Relaxed structures from a DFT study of Y on Cu's site at the top of the slip by 1/2[1-10] on (110) in Cu (Fm-3m)

They can include metastable forms and reference structures, such as a clean host or a free molecule. Learned potentials proposed many of the starting structures, and made any amorphous part.

A guest at one site (Cu135Y), relaxed in r2SCAN with the slip held:
136
Lattice="5.0568 -7.1514 0 5.0568 7.1514 0 0 -1.7878 21.5596" pbc="T T T"
Cu 3.794 -5.362 0.704
Cu 6.319 -5.362 0.704
Cu 1.264 -1.792 0.696
Cu 3.792 -1.784 0.706
Cu 6.321 -1.784 0.706
Cu 8.85 -1.792 0.696
Cu 3.791 1.787 0.701
Cu 6.322 1.787 0.701
Cu 5.057 -7.153 1.938
Cu 2.529 -3.576 1.955
Cu 5.057 -3.57 1.96
Cu 7.584 -3.576 1.955
Cu 2.528 0 1.952
Cu 5.057 0.002 1.966
Cu 7.585 0 1.952
Cu 5.057 3.57 1.951
Cu 3.791 -5.361 3.201
Cu 6.323 -5.361 3.201
Cu 1.267 -1.792 3.196
Cu 3.794 -1.782 3.22
Cu 6.319 -1.782 3.22
Cu 8.846 -1.792 3.196
Cu 3.795 1.783 3.216
Cu 6.319 1.783 3.216
Cu 5.057 -7.153 4.412
Cu 2.528 -3.575 4.458
Cu 5.057 -3.571 4.461
Cu 7.585 -3.575 4.458
Cu 2.535 0 4.46
Cu 5.057 0 4.494
Cu 7.578 0 4.46
Cu 5.057 3.571 4.456
Cu 3.794 -5.372 5.686
Cu 6.319 -5.372 5.686
Cu 1.263 -1.78 5.683
Cu 3.799 -1.793 5.745
Cu 6.315 -1.793 5.745
Cu 8.85 -1.78 5.683
Cu 3.8 1.794 5.741
Cu 6.314 1.794 5.741
Cu 5.057 -7.153 6.907
Cu 2.528 -3.575 6.936
Cu 7.586 -3.575 6.936
Cu 5.057 -3.605 6.968
Cu 2.543 0 6.954
Cu 5.057 0 7.014
Cu 7.571 0 6.954
Cu 5.057 3.604 6.963
Cu 3.7 -5.335 8.172
Cu 6.414 -5.335 8.172
Cu 1.354 -1.815 8.171
Cu 8.759 -1.815 8.171
Cu 3.838 -1.862 8.308
Cu 6.276 -1.862 8.308
Cu 3.838 1.86 8.306
Cu 6.276 1.86 8.306
Cu 2.719 -0.001 9.38
Cu 7.395 -0.001 9.38
Cu 5.057 -3.759 9.475
Cu 2.527 -3.576 9.494
Cu 7.586 -3.576 9.494
Cu 5.057 -0.001 9.472
Cu 5.057 3.759 9.469
Y 5.057 -7.148 9.701
Cu 5.057 -1.848 10.89
Cu 5.057 1.85 10.884
Cu 2.413 -1.738 10.953
Cu 7.701 -1.738 10.953
Cu 2.412 1.738 10.952
Cu 7.701 1.738 10.952
Cu 5.057 -5.193 11.342
Cu 5.057 5.192 11.34
Cu 3.794 0.001 12.063
Cu 6.32 0.001 12.063
Cu 3.743 -3.47 12.198
Cu 6.371 -3.47 12.198
Cu 3.74 3.47 12.194
Cu 6.374 3.47 12.194
Cu 1.25 -0.001 12.321
Cu 8.863 -0.001 12.321
Cu 5.057 -1.745 13.423
Cu 5.057 1.746 13.418
Cu 2.507 -1.777 13.474
Cu 7.607 -1.777 13.474
Cu 2.505 1.776 13.473
Cu 7.609 1.776 13.473
Cu 5.057 -5.346 13.648
Cu 5.057 5.347 13.645
Cu 3.791 -3.541 14.73
Cu 6.322 -3.541 14.73
Cu 3.784 0 14.683
Cu 6.33 0 14.683
Cu 3.79 3.541 14.727
Cu 6.323 3.541 14.727
Cu 1.266 0 14.811
Cu 8.847 0 14.811
Cu 2.521 -1.791 15.986
Cu 5.057 -1.766 15.969
Cu 7.592 -1.791 15.986
Cu 2.521 1.791 15.986
Cu 5.057 1.765 15.963
Cu 7.593 1.791 15.986
Cu 5.057 -5.342 16.059
Cu 5.057 5.342 16.054
Cu 3.791 -3.558 17.246
Cu 6.323 -3.558 17.246
Cu 3.785 0 17.224
Cu 6.328 0 17.224
Cu 3.791 3.559 17.243
Cu 6.323 3.559 17.243
Cu 1.261 0 17.281
Cu 8.852 0 17.281
Cu 5.057 -5.352 18.525
Cu 2.524 -1.789 18.498
Cu 5.057 -1.777 18.492
Cu 7.59 -1.789 18.498
Cu 2.524 1.789 18.498
Cu 5.057 1.777 18.486
Cu 7.589 1.789 18.498
Cu 5.057 5.352 18.52
Cu 3.791 -0.001 19.746
Cu 6.323 -0.001 19.746
Cu 3.793 -3.567 19.757
Cu 6.321 -3.567 19.757
Cu 1.262 0.001 19.769
Cu 8.851 0.001 19.769
Cu 3.792 3.567 19.752
Cu 6.322 3.567 19.752
Cu 5.057 -5.356 21.018
Cu 2.526 -1.788 21.005
Cu 5.057 -1.784 21.01
Cu 7.587 -1.788 21.005
Cu 2.526 1.788 21.006
Cu 5.057 1.781 21.001
Cu 7.587 1.788 21.006
Cu 5.057 5.359 21.006

A guest at one site (Cu135Y), relaxed in r2SCAN with the slip held:
136
Lattice="5.0568 -7.1514 0 5.0568 7.1514 0 0 -1.7878 21.5596" pbc="T T T"
Cu 3.791 -5.363 0.696
Cu 6.321 -5.364 0.681
Cu 1.264 -1.788 0.695
Cu 3.793 -1.789 0.693
Cu 6.321 -1.787 0.698
Cu 8.849 -1.789 0.693
Cu 3.794 1.788 0.696
Cu 6.321 1.788 0.7
Cu 5.053 -7.151 1.948
Cu 2.532 0.001 1.948
Cu 2.525 -3.578 1.955
Cu 5.054 -3.576 1.951
Cu 7.588 -3.576 1.951
Cu 5.059 0.002 1.958
Cu 7.583 0.002 1.958
Cu 5.06 3.573 1.955
Cu 3.789 -5.363 3.22
Cu 6.321 -5.363 3.172
Cu 1.264 -1.783 3.209
Cu 3.792 -1.788 3.199
Cu 6.321 -1.793 3.214
Cu 8.85 -1.788 3.199
Cu 3.797 1.788 3.22
Cu 6.321 1.787 3.219
Cu 5.059 -7.14 4.453
Cu 2.523 -3.573 4.468
Cu 5.059 -3.587 4.456
Cu 7.583 -3.587 4.456
Cu 2.527 0.012 4.453
Cu 5.061 -0.003 4.473
Cu 7.581 -0.003 4.473
Cu 5.062 3.579 4.468
Cu 6.321 -5.364 5.687
Cu 1.264 -1.763 5.737
Cu 3.792 -1.787 5.676
Cu 6.321 -1.813 5.744
Cu 8.85 -1.787 5.676
Cu 6.321 1.787 5.731
Cu 3.79 -5.364 5.756
Cu 3.795 1.788 5.756
Cu 4.991 -7.19 6.957
Cu 2.499 -3.537 6.968
Cu 4.988 -3.535 6.958
Cu 7.654 -3.535 6.958
Cu 2.595 -0.038 6.957
Cu 5.086 -0.041 6.974
Cu 7.556 -0.041 6.974
Cu 5.086 3.614 6.968
Cu 3.794 -1.788 8.239
Cu 8.847 -1.788 8.239
Cu 6.321 1.786 8.246
Cu 3.653 -5.364 8.309
Cu 3.932 1.787 8.309
Cu 6.321 -1.974 8.384
Cu 1.264 -1.608 8.366
Y 6.321 -5.355 8.504
Cu 2.424 -3.528 9.411
Cu 5.158 -0.045 9.421
Cu 7.484 -0.045 9.421
Cu 5.161 3.623 9.411
Cu 4.767 -7.235 9.645
Cu 2.818 -0.084 9.645
Cu 4.755 -3.494 9.656
Cu 7.887 -3.494 9.656
Cu 4.995 1.792 10.905
Cu 7.647 1.792 10.905
Cu 5.07 -5.366 11.082
Cu 2.516 -1.871 11.053
Cu 5.076 -1.707 11.057
Cu 7.566 -1.707 11.057
Cu 2.515 1.785 11.082
Cu 5.069 5.281 11.053
Cu 3.812 -3.576 12.193
Cu 6.321 -3.55 12.16
Cu 1.264 -0.03 12.156
Cu 3.776 0 12.189
Cu 8.866 0 12.189
Cu 6.321 0.084 12.154
Cu 6.321 3.497 12.152
Cu 3.773 3.575 12.193
Cu 5.039 1.788 13.449
Cu 7.603 1.788 13.449
Cu 5.068 -5.364 13.51
Cu 2.522 -1.805 13.484
Cu 5.065 -1.77 13.486
Cu 7.577 -1.77 13.486
Cu 2.517 1.787 13.51
Cu 5.063 5.347 13.484
Cu 3.799 -3.575 14.718
Cu 6.321 -3.567 14.717
Cu 1.264 -0.01 14.713
Cu 3.787 -0.001 14.717
Cu 6.321 0.018 14.71
Cu 8.854 -0.001 14.717
Cu 3.786 3.577 14.718
Cu 6.321 3.558 14.704
Cu 5.061 -5.365 15.991
Cu 2.528 -1.794 15.978
Cu 5.057 -1.781 15.98
Cu 7.585 -1.781 15.98
Cu 2.524 1.787 15.991
Cu 5.052 1.788 15.969
Cu 7.59 1.788 15.969
Cu 5.057 5.358 15.978
Cu 3.794 -3.575 17.23
Cu 6.321 -3.571 17.23
Cu 1.264 -0.006 17.227
Cu 3.791 0 17.23
Cu 6.321 0.005 17.229
Cu 8.851 0 17.23
Cu 3.791 3.576 17.23
Cu 6.321 3.571 17.223
Cu 5.058 -5.363 18.493
Cu 2.529 -1.791 18.487
Cu 5.058 -1.785 18.49
Cu 7.584 -1.785 18.49
Cu 2.527 1.788 18.493
Cu 5.057 1.788 18.485
Cu 7.585 1.788 18.485
Cu 5.056 5.361 18.487
Cu 3.794 -3.576 19.742
Cu 6.321 -3.574 19.744
Cu 1.264 -0.001 19.734
Cu 3.791 0.001 19.742
Cu 6.321 0 19.747
Cu 8.85 0.001 19.742
Cu 3.791 3.575 19.742
Cu 6.321 3.575 19.739
Cu 5.058 -5.364 21.002
Cu 2.528 -1.789 20.999
Cu 5.056 -1.788 21.002
Cu 7.585 -1.788 21.002
Cu 2.527 1.788 21.002
Cu 5.057 1.788 20.999
Cu 7.585 1.788 20.999
Cu 5.057 5.363 20.999

A guest at one site (Cu135Y), relaxed in r2SCAN with the slip held:
136
Lattice="5.0568 -7.1514 0 5.0568 7.1514 0 0 -1.7878 21.5596" pbc="T T T"
Cu 3.79 -5.359 0.678
Cu 6.323 -5.359 0.678
Cu 1.267 -1.792 0.676
Cu 3.792 -1.781 0.694
Cu 6.321 -1.781 0.694
Cu 8.847 -1.792 0.676
Cu 3.793 1.781 0.692
Cu 6.32 1.781 0.692
Cu 5.057 -7.151 1.88
Cu 2.528 -3.575 1.935
Cu 5.057 -3.569 1.942
Cu 7.585 -3.575 1.935
Cu 5.057 3.568 1.94
Cu 2.528 0 1.951
Cu 5.057 -0.001 1.965
Cu 7.586 0 1.951
Cu 3.797 -5.366 3.179
Cu 6.317 -5.366 3.179
Cu 1.26 -1.785 3.176
Cu 3.792 -1.781 3.219
Cu 6.322 -1.781 3.219
Cu 8.853 -1.785 3.176
Cu 3.793 1.781 3.215
Cu 6.32 1.781 3.215
Cu 5.057 -7.151 4.356
Cu 2.528 -3.576 4.416
Cu 7.586 -3.576 4.416
Cu 5.057 -3.571 4.458
Cu 2.517 0.001 4.489
Cu 5.057 -0.001 4.492
Cu 7.597 0.001 4.489
Cu 5.057 3.571 4.454
Cu 3.719 -5.271 5.684
Cu 6.394 -5.271 5.684
Cu 1.335 -1.878 5.679
Cu 8.779 -1.878 5.679
Cu 3.815 1.825 5.75
Cu 6.299 1.825 5.75
Cu 3.815 -1.827 5.753
Cu 6.299 -1.827 5.753
Cu 5.057 -3.638 7.032
Cu 2.659 0 6.978
Cu 5.057 -0.001 6.997
Cu 7.455 0 6.978
Cu 5.057 3.637 7.024
Y 5.057 -7.149 7.063
Cu 2.528 -3.576 7.053
Cu 7.586 -3.576 7.053
Cu 3.796 -1.811 8.319
Cu 6.318 -1.811 8.319
Cu 3.796 1.81 8.316
Cu 6.317 1.81 8.316
Cu 3.754 -5.266 8.486
Cu 6.359 -5.266 8.486
Cu 1.304 -1.884 8.477
Cu 8.809 -1.884 8.477
Cu 2.53 -0.001 9.426
Cu 5.057 -0.001 9.45
Cu 7.584 -0.001 9.426
Cu 5.057 -3.502 9.542
Cu 5.057 3.505 9.533
Cu 2.525 -3.576 9.633
Cu 7.588 -3.576 9.633
Cu 5.057 -7.153 9.714
Cu 5.057 -5.297 11.027
Cu 2.522 -1.719 11.012
Cu 5.057 -1.727 11.019
Cu 7.591 -1.719 11.012
Cu 2.521 1.719 11.012
Cu 5.057 1.731 11.013
Cu 7.593 1.719 11.012
Cu 5.057 5.295 11.025
Cu 3.781 -3.547 12.139
Cu 6.332 -3.547 12.139
Cu 3.779 3.546 12.139
Cu 6.334 3.546 12.139
Cu 1.239 0 12.191
Cu 3.79 0.001 12.209
Cu 6.323 0.001 12.209
Cu 8.874 0 12.191
Cu 5.057 -5.341 13.466
Cu 2.519 -1.792 13.466
Cu 5.057 -1.792 13.478
Cu 7.595 -1.792 13.466
Cu 2.518 1.792 13.465
Cu 5.057 1.792 13.473
Cu 7.595 1.792 13.465
Cu 5.057 5.34 13.462
Cu 3.79 -3.571 14.703
Cu 6.323 -3.571 14.703
Cu 1.261 0 14.711
Cu 3.789 0 14.715
Cu 6.325 0 14.715
Cu 8.853 0 14.711
Cu 3.791 3.572 14.701
Cu 6.323 3.572 14.701
Cu 5.057 -5.358 15.963
Cu 2.526 -1.789 15.967
Cu 5.057 -1.789 15.973
Cu 7.587 -1.789 15.967
Cu 2.526 1.789 15.967
Cu 5.057 1.787 15.969
Cu 7.587 1.789 15.967
Cu 5.057 5.359 15.958
Cu 3.793 -3.573 17.221
Cu 6.321 -3.573 17.221
Cu 1.263 0.001 17.22
Cu 3.792 -0.001 17.223
Cu 6.321 -0.001 17.223
Cu 8.851 0.001 17.22
Cu 3.792 3.573 17.217
Cu 6.321 3.573 17.217
Cu 5.057 -5.361 18.475
Cu 2.526 -1.788 18.475
Cu 5.057 -1.788 18.485
Cu 7.587 -1.788 18.475
Cu 2.527 1.788 18.475
Cu 5.057 1.785 18.477
Cu 7.586 1.788 18.475
Cu 5.057 5.363 18.462
Cu 3.791 -3.575 19.736
Cu 6.323 -3.575 19.736
Cu 1.262 0.002 19.731
Cu 3.791 -0.001 19.735
Cu 6.322 -0.001 19.735
Cu 8.851 0.002 19.731
Cu 3.794 3.574 19.729
Cu 6.32 3.574 19.729
Cu 5.057 -5.357 20.99
Cu 2.527 -1.787 20.988
Cu 5.057 -1.788 20.998
Cu 7.587 -1.787 20.988
Cu 2.528 1.787 20.987
Cu 5.057 1.782 20.99
Cu 7.585 1.787 20.987
Cu 5.057 5.363 20.965

A guest at one site (Cu135Y), relaxed in r2SCAN with the slip held:
136
Lattice="5.0568 -7.1514 0 5.0568 7.1514 0 0 -1.7878 21.5596" pbc="T T T"
Y 6.321 -5.363 0.717
Cu 3.793 -1.788 0.715
Cu 6.321 -1.838 0.718
Cu 8.849 -1.788 0.715
Cu 1.264 -1.737 0.712
Cu 3.924 1.788 0.715
Cu 6.321 1.788 0.715
Cu 8.718 1.788 0.715
Cu 2.508 -3.549 1.992
Cu 5.077 -0.026 1.996
Cu 7.565 -0.026 1.996
Cu 5.077 3.602 1.992
Cu 4.986 -3.479 2.076
Cu 7.656 -3.479 2.076
Cu 2.601 -0.098 2.072
Cu 10.041 -0.098 2.072
Cu 3.808 -5.364 3.247
Cu 3.777 1.787 3.247
Cu 1.264 -1.801 3.294
Cu 3.793 -1.788 3.345
Cu 6.321 -1.774 3.298
Cu 8.849 -1.788 3.345
Cu 6.321 1.789 3.251
Cu 6.321 -5.363 3.414
Cu 2.53 -3.587 4.528
Cu 5.057 0.011 4.532
Cu 7.585 0.011 4.532
Cu 5.055 3.565 4.528
Cu 5.062 -7.151 4.572
Cu 5.061 -3.576 4.574
Cu 7.581 -3.576 4.574
Cu 2.524 0.001 4.572
Cu 3.795 -5.364 5.8
Cu 1.264 -1.797 5.815
Cu 3.793 -1.788 5.823
Cu 6.321 -1.777 5.817
Cu 8.849 -1.788 5.823
Cu 3.79 1.787 5.8
Cu 6.321 1.788 5.787
Cu 6.321 -5.363 5.888
Cu 2.529 -3.585 7.04
Cu 5.057 0.009 7.044
Cu 7.585 0.009 7.044
Cu 5.056 3.567 7.04
Cu 5.055 -7.157 7.059
Cu 5.054 -3.57 7.061
Cu 7.588 -3.57 7.061
Cu 2.53 -0.005 7.059
Cu 6.321 1.787 8.345
Cu 3.796 -5.364 8.357
Cu 6.321 -5.363 8.391
Cu 1.264 -1.794 8.356
Cu 3.792 -1.787 8.358
Cu 6.321 -1.782 8.357
Cu 8.85 -1.787 8.358
Cu 3.789 1.787 8.357
Cu 5.057 -7.155 9.505
Cu 2.529 -3.58 9.493
Cu 5.055 -3.569 9.506
Cu 7.587 -3.569 9.506
Cu 2.528 -0.004 9.505
Cu 5.056 0.002 9.498
Cu 7.586 0.002 9.498
Cu 5.056 3.571 9.493
Cu 5.056 -5.361 10.976
Cu 2.529 -1.796 10.973
Cu 5.059 -1.782 10.98
Cu 7.583 -1.782 10.98
Cu 2.529 1.79 10.976
Cu 5.058 1.787 10.974
Cu 7.584 1.787 10.974
Cu 5.056 5.356 10.973
Cu 3.794 -3.576 12.117
Cu 6.321 -3.572 12.119
Cu 1.264 -0.002 12.1
Cu 3.79 0 12.117
Cu 6.321 0.002 12.13
Cu 8.852 0 12.117
Cu 3.791 3.576 12.117
Cu 6.321 3.572 12.119
Cu 5.059 -5.362 13.424
Cu 2.527 -1.791 13.421
Cu 5.055 -1.786 13.43
Cu 7.587 -1.786 13.43
Cu 2.526 1.79 13.424
Cu 5.055 1.787 13.427
Cu 7.587 1.787 13.427
Cu 5.058 5.361 13.421
Cu 1.264 0 14.633
Cu 3.793 -3.577 14.659
Cu 6.321 -3.569 14.663
Cu 3.79 0.001 14.661
Cu 6.321 0 14.672
Cu 8.852 0.001 14.661
Cu 3.793 3.575 14.659
Cu 6.321 3.569 14.662
Cu 5.055 -5.359 15.918
Cu 2.531 -1.793 15.915
Cu 5.056 -1.78 15.935
Cu 7.586 -1.78 15.935
Cu 2.53 1.793 15.918
Cu 5.057 1.78 15.932
Cu 7.585 1.78 15.932
Cu 5.054 5.358 15.915
Cu 1.264 0 17.108
Cu 3.793 -3.575 17.168
Cu 6.321 -3.566 17.178
Cu 3.79 0.001 17.191
Cu 6.321 0 17.203
Cu 8.851 0.001 17.191
Cu 3.792 3.576 17.168
Cu 6.321 3.565 17.176
Cu 5.061 -5.364 18.417
Cu 2.524 -1.787 18.414
Cu 2.524 1.787 18.417
Cu 5.061 5.364 18.414
Cu 5.055 -1.777 18.459
Cu 7.587 -1.777 18.459
Cu 5.056 1.777 18.455
Cu 7.586 1.777 18.455
Cu 3.792 -3.576 19.647
Cu 1.264 0 19.58
Cu 3.793 3.576 19.647
Cu 6.321 -3.562 19.698
Cu 3.776 0.001 19.744
Cu 6.321 -0.001 19.739
Cu 8.865 0.001 19.744
Cu 6.321 3.562 19.694
Cu 4.985 -5.266 20.92
Cu 2.599 -1.884 20.915
Cu 2.601 1.885 20.92
Cu 4.986 5.267 20.915
Cu 5.077 -1.814 20.999
Cu 7.565 -1.814 20.999
Cu 5.077 1.813 20.995
Cu 7.565 1.813 20.995

A guest at one site (Cu135Y), relaxed in r2SCAN with the slip held:
136
Lattice="5.0568 -7.1514 0 5.0568 7.1514 0 0 -1.7878 21.5596" pbc="T T T"
Cu 1.243 -1.762 0.727
Cu 8.87 -1.762 0.727
Cu 3.813 1.763 0.73
Cu 6.301 1.763 0.73
Cu 3.722 -1.693 0.812
Cu 6.392 -1.693 0.812
Cu 1.336 1.691 0.808
Cu 8.778 1.691 0.808
Cu 5.057 -7.165 2.026
Cu 2.544 -3.576 1.982
Cu 7.57 -3.576 1.982
Cu 5.057 0.014 2.03
Cu 5.057 3.576 1.986
Cu 5.057 -3.576 2.147
Cu 2.529 0 2.077
Cu 7.585 0 2.077
Cu 3.797 -5.363 3.312
Cu 6.316 -5.363 3.312
Cu 1.266 -1.799 3.267
Cu 3.797 -1.788 3.314
Cu 6.317 -1.788 3.314
Cu 8.848 -1.799 3.267
Cu 3.792 1.799 3.271
Cu 6.321 1.799 3.271
Cu 5.057 -7.162 4.543
Cu 2.53 -3.576 4.53
Cu 7.583 -3.576 4.53
Cu 5.057 0.011 4.545
Cu 5.057 3.576 4.518
Cu 5.057 -3.575 4.613
Cu 2.528 0 4.552
Cu 7.585 0 4.552
Cu 3.791 -5.368 5.815
Cu 6.323 -5.368 5.815
Cu 1.265 -1.796 5.795
Cu 3.79 -1.783 5.817
Cu 6.323 -1.783 5.817
Cu 8.849 -1.796 5.795
Cu 3.793 1.795 5.799
Cu 6.321 1.795 5.799
Cu 5.057 -7.159 7.041
Cu 2.531 -3.576 7.043
Cu 7.583 -3.576 7.043
Cu 2.528 0.001 7.045
Cu 5.057 0.008 7.044
Cu 7.586 0.001 7.045
Cu 5.057 3.575 7.033
Cu 5.057 -3.575 7.071
Cu 1.266 -1.792 8.343
Cu 8.848 -1.792 8.343
Cu 3.79 1.789 8.346
Cu 6.323 1.789 8.346
Cu 3.796 -5.364 8.352
Cu 6.318 -5.364 8.352
Cu 3.794 -1.784 8.353
Cu 6.32 -1.784 8.353
Cu 5.057 -7.162 9.489
Cu 2.529 -3.576 9.495
Cu 5.057 -3.569 9.51
Cu 7.585 -3.576 9.495
Cu 2.525 0 9.494
Cu 5.057 0.008 9.496
Cu 7.588 0 9.494
Cu 5.057 3.572 9.485
Cu 5.057 -5.37 10.95
Cu 2.532 -1.788 10.966
Cu 5.057 -1.777 10.971
Cu 7.582 -1.788 10.966
Cu 2.528 1.788 10.965
Cu 5.057 1.792 10.975
Cu 7.586 1.788 10.965
Cu 5.057 5.355 10.965
Cu 3.796 -3.575 12.108
Cu 6.318 -3.575 12.108
Cu 1.263 -0.004 12.107
Cu 3.791 0.004 12.117
Cu 6.323 0.004 12.117
Cu 8.851 -0.004 12.107
Cu 3.79 3.575 12.114
Cu 6.323 3.575 12.114
Cu 5.057 -5.364 13.389
Cu 2.529 -1.789 13.415
Cu 5.057 -1.78 13.419
Cu 7.584 -1.789 13.415
Cu 2.526 1.788 13.417
Cu 5.057 1.789 13.427
Cu 7.588 1.788 13.417
Cu 5.057 5.356 13.416
Cu 3.791 -3.571 14.646
Cu 6.323 -3.571 14.646
Cu 1.266 -0.005 14.643
Cu 8.847 -0.005 14.643
Cu 3.792 0.008 14.665
Cu 6.322 0.008 14.665
Cu 3.793 3.568 14.661
Cu 6.321 3.568 14.661
Cu 5.057 -5.364 15.848
Cu 2.528 -1.788 15.908
Cu 5.057 -1.778 15.918
Cu 7.585 -1.788 15.908
Cu 2.526 1.788 15.93
Cu 5.057 1.787 15.942
Cu 7.587 1.788 15.93
Cu 5.057 5.353 15.915
Cu 3.797 -3.576 17.149
Cu 6.316 -3.576 17.149
Cu 1.26 0.001 17.146
Cu 8.854 0.001 17.146
Cu 3.791 0.011 17.193
Cu 6.323 0.011 17.193
Cu 3.792 3.565 17.189
Cu 6.321 3.565 17.189
Cu 5.057 -5.363 18.313
Cu 2.528 -1.788 18.383
Cu 5.057 -1.775 18.434
Cu 7.586 -1.788 18.383
Cu 5.057 5.35 18.43
Cu 2.513 1.789 18.479
Cu 5.057 1.787 18.474
Cu 7.601 1.789 18.479
Cu 1.335 -0.095 19.648
Cu 8.779 -0.095 19.648
Cu 3.721 -3.479 19.653
Cu 6.393 -3.479 19.653
Cu 3.813 -0.026 19.734
Cu 6.3 -0.026 19.734
Cu 3.813 3.6 19.73
Cu 6.301 3.6 19.73
Cu 5.057 -8.889 21.007
Y 5.057 -5.364 21.01
Cu 2.528 -1.788 21.01
Cu 5.057 -1.838 21.013
Cu 7.585 -1.788 21.01
Cu 2.659 1.788 21.01
Cu 5.057 1.788 21.01
Cu 7.454 1.788 21.01
